Hexagonal Mg4AsBr5 from first principles

This crystal was derived from Mg4AsCl5 (P-62m; itself a randomly generated crystal) by replacing Cl by Br.

Method
The geometry is from PBEsol (Quantum ESPRESSO, 45 Ry cutoff) under symmetry constraints. Values from the machine-learned potential SevenNet-l3i5 follow a separate relaxation.

Computing times, on virtual CPUs of a shared server
Method | k-points | One run
PBEsol (Quantum ESPRESSO) | 4×4×5 | 4 min on 2 CPUs
SevenNet-l3i5 | n/a | under 1 s on 1 CPU
One run is the wall time to compute the 10-atom cell from scratch, at fixed geometry with those k-points, plus any analysis of its bands, orbitals and charges, which differs between methods.

The formation energy's elemental references include the Br2 molecule.

Structure
data_Mg4AsBr5
_symmetry_space_group_name_H-M 'P-62m'
_symmetry_Int_Tables_number 189
_cell_length_a 7.819
_cell_length_b 7.819
_cell_length_c 5.424
_cell_angle_alpha 90
_cell_angle_beta 90
_cell_angle_gamma 120
loop_
_atom_site_label
_atom_site_fract_x
_atom_site_fract_y
_atom_site_fract_z
Mg1 0 0.6767 0
Mg2 0 0 0.5
Br1 0 0.66 0.5
Br2 0.3333 0.6667 0
As1 0 0 0

Properties
Property | PBEsol | SevenNet-l3i5
Band gap (eV) | 1.73 | n/a
Formation energy (eV/atom) | −1.268 | −1.260
Volume per atom (Å³) | 28.71 | 29.62
Bulk modulus (GPa) | n/a | 31

In PBEsol the gap is indirect; the valence edge is mainly As p and Br p.

Stability
At 0 K, SevenNet-l3i5 finds a vibration that is very soft or unstable.